Relaxed surfaces of NpNCl (P4/nmm)

Miller indices refer to the conventional cell with roughly a = 4.0 Å, c = 6.8 Å. A slab's termination, or an adsorbate's site, needn't be the most stable one. Unless it was free, the lattice is the bulk crystal's, which may come from another functional.

A (100) slab (6 Cl, 6 N and 6 Np atoms, net moment 18 μB), relaxed in r2SCAN:
18
Lattice="3.8879 0 0 0 6.9792 0 0 0 25.0197" pbc="T T F"
Cl 0.972 2.565 7.609
N 2.916 6.484 7.679
Np 0.972 5.553 7.858
Np 2.916 1.024 9.392
N 0.972 6.889 9.537
Cl 2.916 4.244 9.776
N 2.916 6.954 11.514
Cl 0.972 2.483 11.567
Np 0.972 5.82 11.611
Np 2.916 1.16 13.408
N 0.972 0.026 13.505
Cl 2.916 4.496 13.453
Cl 0.972 2.735 15.243
N 2.916 0.09 15.483
Np 0.972 5.955 15.627
Np 2.916 1.426 17.162
N 0.972 0.495 17.341
Cl 2.916 4.414 17.411

A (101) slab (8 Cl, 8 N and 8 Np atoms, net moment 24 μB), relaxed in r2SCAN with the first 9 atoms held:
24
Lattice="3.8879 0 0 0 7.989 0 0 0 28.4385" pbc="T T F"
Np 2.916 3.674 12.185
N 0.972 4.678 12.745
Cl 0.972 1.486 13.192
Cl 2.916 6.924 13.996
N 2.916 3.732 14.443
Np 0.972 4.736 15.002
Np 2.916 1.782 15.582
N 0.972 2.786 16.141
Cl 0.972 7.583 16.588
N 2.916 7.778 7.601
Cl 0.972 3.81 7.762
Np 0.972 0.694 8.115
Np 2.916 5.873 8.713
N 0.972 6.835 9.301
Cl 2.916 1.641 10.154
N 2.916 5.624 10.909
Np 0.972 6.63 11.619
Cl 2.916 5.044 17.287
N 2.916 1.794 17.752
Np 0.972 2.778 18.486
Np 2.916 7.882 18.996
N 0.972 0.884 19.363
Cl 0.972 5.986 19.88
Cl 2.916 3.226 20.435

A (101) slab (8 Cl, 8 N and 8 Np atoms, net moment 24 μB), relaxed in r2SCAN:
24
Lattice="3.8879 0 0 0 7.989 0 0 0 28.0819" pbc="T T F"
Cl 2.916 0.655 7.558
N 2.916 5.569 8.121
Np 0.972 6.697 8.568
Np 2.916 3.853 9.294
N 0.972 4.731 9.792
Cl 0.972 1.522 10.202
Cl 2.916 6.974 11.023
N 2.916 3.8 11.477
Np 0.972 4.788 12.101
Np 2.916 1.789 12.621
N 0.972 2.839 13.2
Cl 0.972 7.568 13.621
Cl 2.916 5.047 14.461
N 2.916 1.787 14.882
Np 0.972 2.836 15.46
Np 2.916 7.826 15.981
N 0.972 0.826 16.605
Cl 0.972 5.641 17.058
Cl 2.916 3.103 17.88
N 2.916 7.884 18.29
Np 0.972 0.772 18.788
Np 2.916 5.918 19.514
N 0.972 7.046 19.96
Cl 0.972 3.971 20.524

A (201) slab (12 Cl, 12 N and 12 Np atoms, net moment 36 μB), relaxed in r2SCAN with the first 14 atoms held:
36
Lattice="3.8879 0 0 0 14.4897 0 0 0 27.029" pbc="T T F"
Cl 2.916 0.651 11.395
Cl 0.972 9.666 11.888
Np 2.916 3.79 12.27
N 0.972 4.898 12.578
N 2.916 12.142 12.578
Np 0.972 13.25 12.887
Cl 2.916 7.374 13.268
Cl 0.972 1.9 13.761
Np 2.916 10.514 14.142
N 2.916 4.376 14.451
N 0.972 11.621 14.451
Np 0.972 5.483 14.759
Cl 2.916 14.097 15.141
Cl 0.972 8.623 15.634
Cl 2.916 1.616 7.644
Np 2.916 4.573 8.638
N 0.972 5.492 8.746
N 2.916 13.129 8.881
Np 0.972 14.243 9.097
Cl 2.916 8.345 9.521
Cl 0.972 2.806 10.113
Np 2.916 11.617 10.427
N 2.916 5.363 10.647
N 0.972 12.624 10.685
Np 0.972 6.528 10.821
Np 2.916 2.746 16.208
N 2.916 11.14 16.344
N 0.972 3.911 16.382
Np 0.972 12.146 16.602
Cl 2.916 6.467 16.916
Cl 0.972 0.929 17.508
Np 2.916 9.52 17.932
N 0.972 10.634 18.148
N 2.916 3.782 18.283
Np 0.972 4.701 18.391
Cl 0.972 7.658 19.386
